Relaxed structures from a DFT study of CN adsorbed on Si-terminated MnP-type RhSi(011) (axes b < a < c)

They can include metastable forms and reference structures, such as a clean host or a free molecule. Learned potentials proposed many of the starting structures, and made any amorphous part.

A slab (CNRh48Si48), relaxed in rev-vdW-DF2 with the first 48 atoms held:
98
Lattice="13.2151 0 0 -5.5688 11.9845 0 0 0 22.5" pbc="T T F"
Si 12.645 1.027 6
Si 5.431 1.414 6
Si 7.949 4.023 6
Si 0.735 4.41 6
Si 3.253 7.019 6
Si 9.255 7.406 6
Si -1.443 10.016 6
Si 4.559 10.403 6
Rh 10.353 0.718 6.726
Rh 1.421 2.201 6.726
Rh 5.657 3.714 6.726
Rh 9.94 5.197 6.726
Rh 0.961 6.71 6.726
Rh 5.244 8.194 6.726
Rh -3.735 9.707 6.726
Rh 0.548 11.19 6.726
Rh 3.475 0.243 6.992
Rh 7.711 1.756 6.992
Rh -1.221 3.239 6.992
Rh 3.015 4.752 6.992
Rh 7.298 6.235 6.992
Rh -1.681 7.748 6.992
Rh 2.602 9.231 6.992
Rh 6.838 10.744 6.992
Si 3.701 2.543 7.718
Si 9.702 2.93 7.718
Si -0.995 5.539 7.718
Si 5.006 5.926 7.718
Si 7.524 8.535 7.718
Si 0.31 8.922 7.718
Si 2.828 11.531 7.718
Si -4.386 11.918 7.718
Si 0.161 2.173 8.795
Si 6.162 2.559 8.795
Si 8.68 5.169 8.795
Si 1.466 5.556 8.795
Si 3.984 8.165 8.795
Si -3.23 8.552 8.795
Si -0.712 11.161 8.795
Si 5.289 11.548 8.795
Rh 6.848 0.35 9.521
Rh 11.084 1.863 9.521
Rh 2.152 3.346 9.521
Rh 6.388 4.859 9.521
Rh -2.544 6.343 9.521
Rh 1.692 7.856 9.521
Rh 5.975 9.339 9.521
Rh -3.004 10.852 9.521
Rh 4.224 1.394 9.713
Rh 8.44 2.921 9.73
Rh -0.471 4.391 9.73
Rh 3.745 5.915 9.732
Rh 8.047 7.387 9.727
Rh -0.954 8.918 9.727
Rh 3.351 10.383 9.73
Rh 7.565 11.911 9.722
Si 9.123 0.708 10.48
Si 1.931 1.08 10.473
Si 4.427 3.7 10.485
Si 10.449 4.077 10.48
Si -0.268 6.705 10.476
Si 5.75 7.078 10.488
Si 8.256 9.707 10.478
Si 1.052 10.073 10.48
Si 5.614 0.474 11.657
Si 11.706 0.785 11.664
Si 0.926 3.45 11.675
Si 7.008 3.795 11.668
Si 9.435 6.447 11.659
Si 2.32 6.786 11.667
Si 4.75 9.455 11.669
Si -2.428 9.815 11.71
Rh 3.322 0.187 12.212
Rh -1.684 7.579 12.243
Rh 6.851 10.557 12.237
Rh 7.714 1.584 12.261
Rh -1.379 3.164 12.253
Rh 3.011 4.569 12.262
Rh 7.132 6.164 12.26
Rh 2.44 9.162 12.253
Rh 0.709 1.145 12.47
Rh 5.017 2.647 12.506
Rh 9.24 4.166 12.502
Rh 0.32 5.639 12.492
Rh 4.542 7.171 12.509
Rh 8.834 8.614 12.451
Rh -0.165 10.161 12.494
Rh 4.142 11.631 12.498
Si 9.941 1.951 13.043
Si 5.237 4.951 13.047
Si -1.978 5.346 13.037
Si 0.54 7.95 13.03
Si 1.833 11.335 13.04
Si 2.707 2.314 13.066
Si 6.547 8.353 13.07
Si -4.148 10.936 13.253
C -3.848 10.722 15.072
N -3.666 10.579 16.216

A slab (CNRh48Si48), relaxed in rev-vdW-DF2 with the first 48 atoms held:
98
Lattice="13.2151 0 0 -5.5688 11.9845 0 0 0 22.5" pbc="T T F"
Si 12.645 1.027 6
Si 5.431 1.414 6
Si 7.949 4.023 6
Si 0.735 4.41 6
Si 3.253 7.019 6
Si 9.255 7.406 6
Si -1.443 10.016 6
Si 4.559 10.403 6
Rh 10.353 0.718 6.726
Rh 1.421 2.201 6.726
Rh 5.657 3.714 6.726
Rh 9.94 5.197 6.726
Rh 0.961 6.71 6.726
Rh 5.244 8.194 6.726
Rh -3.735 9.707 6.726
Rh 0.548 11.19 6.726
Rh 3.475 0.243 6.992
Rh 7.711 1.756 6.992
Rh -1.221 3.239 6.992
Rh 3.015 4.752 6.992
Rh 7.298 6.235 6.992
Rh -1.681 7.748 6.992
Rh 2.602 9.231 6.992
Rh 6.838 10.744 6.992
Si 3.701 2.543 7.718
Si 9.702 2.93 7.718
Si -0.995 5.539 7.718
Si 5.006 5.926 7.718
Si 7.524 8.535 7.718
Si 0.31 8.922 7.718
Si 2.828 11.531 7.718
Si -4.386 11.918 7.718
Si 0.161 2.173 8.795
Si 6.162 2.559 8.795
Si 8.68 5.169 8.795
Si 1.466 5.556 8.795
Si 3.984 8.165 8.795
Si -3.23 8.552 8.795
Si -0.712 11.161 8.795
Si 5.289 11.548 8.795
Rh 6.848 0.35 9.521
Rh 11.084 1.863 9.521
Rh 2.152 3.346 9.521
Rh 6.388 4.859 9.521
Rh -2.544 6.343 9.521
Rh 1.692 7.856 9.521
Rh 5.975 9.339 9.521
Rh -3.004 10.852 9.521
Rh 4.227 1.398 9.705
Rh 8.443 2.918 9.739
Rh -0.47 4.394 9.736
Rh 3.745 5.915 9.733
Rh 8.048 7.392 9.736
Rh -0.944 8.914 9.74
Rh 3.346 10.386 9.736
Rh 7.564 11.905 9.734
Si 9.13 0.706 10.493
Si 1.915 1.099 10.465
Si 4.425 3.704 10.49
Si 10.454 4.077 10.484
Si -0.259 6.697 10.488
Si 5.75 7.082 10.485
Si 8.224 9.708 10.498
Si 1.034 10.08 10.521
Si 5.653 0.492 11.64
Si -2.389 9.771 11.584
Si 11.73 0.786 11.681
Si 0.935 3.457 11.677
Si 7.019 3.805 11.669
Si 9.447 6.457 11.658
Si 2.312 6.801 11.666
Si 4.755 9.481 11.671
Rh 3.36 0.192 12.152
Rh -1.671 7.575 12.249
Rh 7.719 1.591 12.288
Rh -1.362 3.167 12.266
Rh 3.018 4.586 12.276
Rh 7.142 6.18 12.272
Rh 2.405 9.197 12.256
Rh 6.868 10.569 12.337
Rh 0.75 1.137 12.505
Rh 5.022 2.654 12.512
Rh 9.249 4.17 12.506
Rh 0.327 5.647 12.514
Rh 4.533 7.184 12.503
Rh 8.86 8.64 12.468
Rh 4.146 11.641 12.523
Rh -0.228 10.182 12.813
Si 9.956 1.96 13.047
Si 5.244 4.967 13.037
Si 2.714 2.342 13.066
Si -1.974 5.348 13.055
Si 0.549 7.952 13.085
Si 6.546 8.349 13.056
Si 1.847 11.355 13.091
Si -4.076 10.921 13.222
C -1.62 10.576 14.187
N -2.737 10.8 14.577

A slab (CNRh48Si48), relaxed in rev-vdW-DF2 with the first 48 atoms held:
98
Lattice="13.2151 0 0 -5.5688 11.9845 0 0 0 22.5" pbc="T T F"
Si 12.645 1.027 6
Si 5.431 1.414 6
Si 7.949 4.023 6
Si 0.735 4.41 6
Si 3.253 7.019 6
Si 9.255 7.406 6
Si -1.443 10.016 6
Si 4.559 10.403 6
Rh 10.353 0.718 6.726
Rh 1.421 2.201 6.726
Rh 5.657 3.714 6.726
Rh 9.94 5.197 6.726
Rh 0.961 6.71 6.726
Rh 5.244 8.194 6.726
Rh -3.735 9.707 6.726
Rh 0.548 11.19 6.726
Rh 3.475 0.243 6.992
Rh 7.711 1.756 6.992
Rh -1.221 3.239 6.992
Rh 3.015 4.752 6.992
Rh 7.298 6.235 6.992
Rh -1.681 7.748 6.992
Rh 2.602 9.231 6.992
Rh 6.838 10.744 6.992
Si 3.701 2.543 7.718
Si 9.702 2.93 7.718
Si -0.995 5.539 7.718
Si 5.006 5.926 7.718
Si 7.524 8.535 7.718
Si 0.31 8.922 7.718
Si 2.828 11.531 7.718
Si -4.386 11.918 7.718
Si 0.161 2.173 8.795
Si 6.162 2.559 8.795
Si 8.68 5.169 8.795
Si 1.466 5.556 8.795
Si 3.984 8.165 8.795
Si -3.23 8.552 8.795
Si -0.712 11.161 8.795
Si 5.289 11.548 8.795
Rh 6.848 0.35 9.521
Rh 11.084 1.863 9.521
Rh 2.152 3.346 9.521
Rh 6.388 4.859 9.521
Rh -2.544 6.343 9.521
Rh 1.692 7.856 9.521
Rh 5.975 9.339 9.521
Rh -3.004 10.852 9.521
Rh 4.223 1.393 9.726
Rh 8.439 2.925 9.727
Rh -0.472 4.391 9.73
Rh 3.742 5.917 9.722
Rh 8.048 7.387 9.713
Rh -0.952 8.913 9.73
Rh 3.352 10.383 9.73
Rh 7.569 11.907 9.731
Si 9.124 0.712 10.476
Si 1.928 1.086 10.488
Si 4.433 3.713 10.479
Si 10.445 4.08 10.479
Si -0.269 6.701 10.48
Si 5.755 7.071 10.471
Si 8.251 9.692 10.485
Si 1.056 10.07 10.48
Si 5.613 0.459 11.661
Si 11.713 0.794 11.667
Si 0.929 3.464 11.669
Si 6.967 3.821 11.707
Si 9.437 6.465 11.658
Si 2.314 6.779 11.663
Si 4.749 9.446 11.674
Si -2.383 9.788 11.667
Rh 7.709 1.586 12.244
Rh 3.03 4.568 12.24
Rh 7.143 6.177 12.213
Rh 3.31 0.173 12.261
Rh -1.381 3.17 12.253
Rh -1.679 7.576 12.26
Rh 2.444 9.157 12.253
Rh 6.836 10.563 12.262
Rh 0.72 1.179 12.509
Rh 5.014 2.629 12.457
Rh 9.229 4.168 12.493
Rh 0.32 5.639 12.499
Rh 4.533 7.138 12.469
Rh 8.841 8.64 12.507
Rh -0.152 10.159 12.502
Rh 4.144 11.632 12.493
Si 9.934 1.958 13.031
Si -1.989 5.343 13.039
Si 0.549 7.945 13.042
Si -4.154 10.944 13.047
Si 1.845 11.339 13.037
Si 2.725 2.361 13.066
Si 6.531 8.308 13.06
Si 5.241 4.949 13.256
N 5.486 4.796 14.99
C 5.648 4.687 16.158

A slab (CNRh48Si48), relaxed in rev-vdW-DF2 with the first 48 atoms held:
98
Lattice="13.2151 0 0 -5.5688 11.9845 0 0 0 22.5" pbc="T T F"
Si 12.645 1.027 6
Si 5.431 1.414 6
Si 7.949 4.023 6
Si 0.735 4.41 6
Si 3.253 7.019 6
Si 9.255 7.406 6
Si -1.443 10.016 6
Si 4.559 10.403 6
Rh 10.353 0.718 6.726
Rh 1.421 2.201 6.726
Rh 5.657 3.714 6.726
Rh 9.94 5.197 6.726
Rh 0.961 6.71 6.726
Rh 5.244 8.194 6.726
Rh -3.735 9.707 6.726
Rh 0.548 11.19 6.726
Rh 3.475 0.243 6.992
Rh 7.711 1.756 6.992
Rh -1.221 3.239 6.992
Rh 3.015 4.752 6.992
Rh 7.298 6.235 6.992
Rh -1.681 7.748 6.992
Rh 2.602 9.231 6.992
Rh 6.838 10.744 6.992
Si 3.701 2.543 7.718
Si 9.702 2.93 7.718
Si -0.995 5.539 7.718
Si 5.006 5.926 7.718
Si 7.524 8.535 7.718
Si 0.31 8.922 7.718
Si 2.828 11.531 7.718
Si -4.386 11.918 7.718
Si 0.161 2.173 8.795
Si 6.162 2.559 8.795
Si 8.68 5.169 8.795
Si 1.466 5.556 8.795
Si 3.984 8.165 8.795
Si -3.23 8.552 8.795
Si -0.712 11.161 8.795
Si 5.289 11.548 8.795
Rh 6.848 0.35 9.521
Rh 11.084 1.863 9.521
Rh 2.152 3.346 9.521
Rh 6.388 4.859 9.521
Rh -2.544 6.343 9.521
Rh 1.692 7.856 9.521
Rh 5.975 9.339 9.521
Rh -3.004 10.852 9.521
Rh 8.44 2.919 9.724
Rh -0.474 4.389 9.732
Rh 3.747 5.925 9.72
Rh 8.043 7.384 9.728
Rh -0.952 8.913 9.731
Rh 3.349 10.383 9.731
Rh 7.571 11.908 9.732
Rh 4.246 1.423 9.786
Si 9.127 0.707 10.478
Si 1.932 1.078 10.504
Si 4.438 3.735 10.479
Si 10.443 4.08 10.477
Si -0.269 6.698 10.475
Si 5.753 7.072 10.491
Si 8.25 9.694 10.481
Si 1.057 10.061 10.479
Si 5.6 0.399 11.657
Si 11.706 0.792 11.663
Si 0.92 3.449 11.662
Si 6.963 3.812 11.65
Si 9.425 6.454 11.662
Si 2.314 6.763 11.657
Si 4.744 9.442 11.667
Si -2.392 9.785 11.667
Rh 7.699 1.565 12.238
Rh 3.038 4.551 12.232
Rh 3.292 0.148 12.304
Rh -1.391 3.166 12.256
Rh 7.125 6.161 12.264
Rh -1.683 7.566 12.254
Rh 2.441 9.142 12.254
Rh 6.833 10.564 12.262
Rh 0.707 1.169 12.515
Rh 5.016 2.542 12.507
Rh 9.214 4.159 12.485
Rh 0.317 5.62 12.49
Rh 4.524 7.151 12.504
Rh 8.831 8.626 12.496
Rh -0.159 10.135 12.505
Rh 4.14 11.624 12.499
Si 9.924 1.951 13.024
Si -1.996 5.336 13.034
Si 0.548 7.921 13.039
Si 1.849 11.309 13.041
Si 2.693 2.353 13.082
Si 6.529 8.325 13.056
Si -4.161 10.927 13.059
Si 5.232 5.001 13.249
C 5.485 3.153 14.339
N 5.604 4.203 14.937

A slab (CNRh48Si48), relaxed in rev-vdW-DF2 with the first 48 atoms held:
98
Lattice="13.2151 0 0 -5.5688 11.9845 0 0 0 22.5" pbc="T T F"
Si 12.645 1.027 6
Si 5.431 1.414 6
Si 7.949 4.023 6
Si 0.735 4.41 6
Si 3.253 7.019 6
Si 9.255 7.406 6
Si -1.443 10.016 6
Si 4.559 10.403 6
Rh 10.353 0.718 6.726
Rh 1.421 2.201 6.726
Rh 5.657 3.714 6.726
Rh 9.94 5.197 6.726
Rh 0.961 6.71 6.726
Rh 5.244 8.194 6.726
Rh -3.735 9.707 6.726
Rh 0.548 11.19 6.726
Rh 3.475 0.243 6.992
Rh 7.711 1.756 6.992
Rh -1.221 3.239 6.992
Rh 3.015 4.752 6.992
Rh 7.298 6.235 6.992
Rh -1.681 7.748 6.992
Rh 2.602 9.231 6.992
Rh 6.838 10.744 6.992
Si 3.701 2.543 7.718
Si 9.702 2.93 7.718
Si -0.995 5.539 7.718
Si 5.006 5.926 7.718
Si 7.524 8.535 7.718
Si 0.31 8.922 7.718
Si 2.828 11.531 7.718
Si -4.386 11.918 7.718
Si 0.161 2.173 8.795
Si 6.162 2.559 8.795
Si 8.68 5.169 8.795
Si 1.466 5.556 8.795
Si 3.984 8.165 8.795
Si -3.23 8.552 8.795
Si -0.712 11.161 8.795
Si 5.289 11.548 8.795
Rh 6.848 0.35 9.521
Rh 11.084 1.863 9.521
Rh 2.152 3.346 9.521
Rh 6.388 4.859 9.521
Rh -2.544 6.343 9.521
Rh 1.692 7.856 9.521
Rh 5.975 9.339 9.521
Rh -3.004 10.852 9.521
Rh 4.229 1.4 9.736
Rh -0.471 4.39 9.731
Rh 3.747 5.916 9.734
Rh 8.046 7.389 9.737
Rh -0.948 8.915 9.736
Rh 3.35 10.381 9.729
Rh 7.569 11.907 9.733
Rh 8.437 2.907 9.785
Si 9.125 0.697 10.479
Si 1.931 1.083 10.478
Si 4.432 3.708 10.478
Si 10.467 4.079 10.474
Si -0.264 6.7 10.486
Si 5.756 7.075 10.491
Si 8.249 9.697 10.485
Si 1.075 10.061 10.481
Si 5.637 0.42 11.625
Si 7.014 3.837 11.645
Si 11.71 0.796 11.657
Si 0.936 3.46 11.663
Si 9.447 6.469 11.667
Si 2.325 6.783 11.668
Si 4.74 9.46 11.663
Si -2.386 9.78 11.662
Rh 3.328 0.166 12.25
Rh -1.361 3.161 12.267
Rh 3.031 4.57 12.266
Rh 7.153 6.171 12.286
Rh -1.671 7.574 12.274
Rh 2.448 9.135 12.287
Rh 6.83 10.58 12.266
Rh 7.643 1.627 12.385
Rh 0.729 1.168 12.5
Rh 5.028 2.636 12.498
Rh 9.252 4.155 12.478
Rh 0.329 5.63 12.502
Rh 4.553 7.16 12.513
Rh 8.836 8.642 12.508
Rh -0.146 10.144 12.468
Rh 4.099 11.637 12.486
Si 2.729 2.337 13.043
Si -1.977 5.34 13.033
Si -4.144 10.944 13.045
Si 9.991 1.942 13.053
Si 5.247 4.952 13.055
Si 0.555 7.928 13.058
Si 6.535 8.35 13.052
Si 1.839 11.22 13.25
C 7.116 1.108 14.182
N 6.967 0.189 14.948
